Relaxed surfaces of Y5In2O2 (Imma)

Miller indices refer to the conventional cell with roughly a = 6.8 Å, b = 18.7 Å, c = 6.8 Å. A slab's termination, or an adsorbate's site, needn't be the most stable one. Unless it was free, the lattice is the bulk crystal's, which may come from another functional.

A (010) slab (16 In, 16 O and 40 Y atoms), relaxed in r2SCAN:
72
Lattice="6.7344 0 0 0 13.5725 0 0 0 33.9471" pbc="T T F"
O 0 0.382 7.787
O 3.367 3.011 7.787
Y 1.684 1.697 8.041
Y 5.051 1.697 8.041
Y 3.367 4.04 9.68
Y 0 12.926 9.68
In 0 3.607 9.95
Y 0 6.828 9.865
Y 3.367 10.138 9.865
In 3.367 13.359 9.95
In 3.367 6.997 10.124
In 0 9.969 10.124
Y 1.684 1.697 11.978
Y 5.051 1.697 11.978
O 0 0.003 12.273
O 3.367 3.39 12.273
Y 1.684 8.483 12.337
Y 5.051 8.483 12.337
O 0 6.81 12.377
O 3.367 10.156 12.377
Y 1.662 5.091 12.452
Y 5.073 5.091 12.452
Y 1.706 11.875 12.452
Y 5.029 11.875 12.452
In 0 3.516 14.611
In 3.367 6.658 14.646
In 0 10.307 14.646
In 3.367 13.45 14.611
Y 0 0.433 14.81
Y 3.367 2.96 14.81
Y 0 7.172 14.925
Y 3.367 9.794 14.925
O 3.367 3.61 16.918
O 0 13.356 16.918
Y 1.684 5.09 16.974
Y 5.051 5.09 16.974
O 0 6.57 17.03
O 3.367 10.396 17.03
Y 1.684 11.876 16.974
Y 5.051 11.876 16.974
Y 0 0.385 19.022
Y 3.367 3.008 19.022
Y 0 7.22 19.137
Y 3.367 9.746 19.137
In 0 3.521 19.301
In 3.367 6.664 19.336
In 0 10.302 19.336
In 3.367 13.444 19.301
Y 1.706 5.089 21.495
Y 5.029 5.089 21.495
Y 1.662 11.877 21.495
Y 5.073 11.877 21.495
O 0 0.023 21.57
Y 1.684 1.697 21.61
Y 5.051 1.697 21.61
O 3.367 3.37 21.57
O 0 6.789 21.674
O 3.367 10.176 21.674
Y 1.684 8.483 21.969
Y 5.051 8.483 21.969
In 3.367 0.211 23.823
In 0 3.183 23.823
In 3.367 6.573 23.998
In 0 10.393 23.998
Y 0 0.042 24.082
Y 3.367 3.351 24.082
Y 0 6.14 24.268
Y 3.367 10.826 24.268
Y 1.684 8.483 25.906
Y 5.051 8.483 25.906
O 0 7.168 26.16
O 3.367 9.797 26.16

A (010) slab with In2Y3 beyond the crystal's formula (8 In, 6 O and 18 Y atoms), relaxed in r2SCAN:
32
Lattice="6.7344 0 0 0 6.7863 0 0 0 29.7364" pbc="T T F"
Y 3.367 3.44 7.716
Y 0 6.74 7.716
In 0 3.428 7.979
In 3.367 6.751 7.979
Y 1.684 1.697 10.101
Y 5.051 1.697 10.101
O 0 0.025 10.211
O 3.367 3.369 10.211
Y 1.684 5.09 10.26
Y 5.051 5.09 10.26
In 0 3.515 12.511
In 3.367 6.665 12.511
Y 0 0.362 12.741
Y 3.367 3.031 12.741
O 3.367 3.619 14.868
Y 1.684 5.09 14.868
Y 5.051 5.09 14.868
O 0 6.561 14.868
Y 0 0.362 16.995
Y 3.367 3.031 16.995
In 0 3.515 17.225
In 3.367 6.665 17.225
O 0 0.025 19.525
O 3.367 3.369 19.525
Y 1.684 5.09 19.477
Y 5.051 5.09 19.477
Y 1.684 1.697 19.636
Y 5.051 1.697 19.636
In 0 3.428 21.758
In 3.367 6.751 21.758
Y 3.367 3.44 22.02
Y 0 6.74 22.02

A (010) slab with Y6O4 beyond the crystal's formula (8 In, 12 O and 26 Y atoms), relaxed in r2SCAN:
46
Lattice="6.7863 0 0 0 13.4688 0 0 0 28.8343" pbc="T T F"
Y 5.239 1.544 9.549
Y 4.86 8.465 9.509
Y 1.72 11.778 9.52
Y 5.132 5.016 9.612
O 3.941 3.225 9.816
O 6.238 6.868 9.835
O 3.404 10.269 9.839
O 6.761 13.254 9.812
Y 5.111 11.734 9.935
Y 3.143 3.291 11.793
Y 0.238 6.877 11.807
Y 0.24 0.099 12.028
In 6.721 3.367 12.048
In 3.454 6.723 12.068
Y 3.17 9.939 12.053
In 6.752 10.118 12.102
In 3.447 13.438 12.059
Y 5.102 5.06 14.204
Y 5.061 1.687 14.307
O 3.373 3.392 14.344
Y 5.092 11.758 14.327
O 0 0 14.417
Y 1.679 5.07 14.411
O 0 6.734 14.417
Y 5.107 8.398 14.424
Y 1.694 1.711 14.507
O 3.413 10.077 14.49
Y 1.725 11.782 14.528
Y 1.684 8.409 14.63
In 0.034 3.351 16.732
In 3.34 0.031 16.775
Y 3.617 3.53 16.781
In 3.333 6.745 16.767
In 0.065 10.102 16.786
Y 6.546 13.37 16.806
Y 6.548 6.592 17.027
Y 3.643 10.178 17.041
Y 1.676 1.735 18.899
O 0.025 0.215 19.022
O 3.383 3.2 18.996
O 0.549 6.601 18.999
O 2.846 10.243 19.018
Y 1.654 8.452 19.223
Y 5.066 1.691 19.315
Y 1.926 5.004 19.325
Y 1.548 11.925 19.285
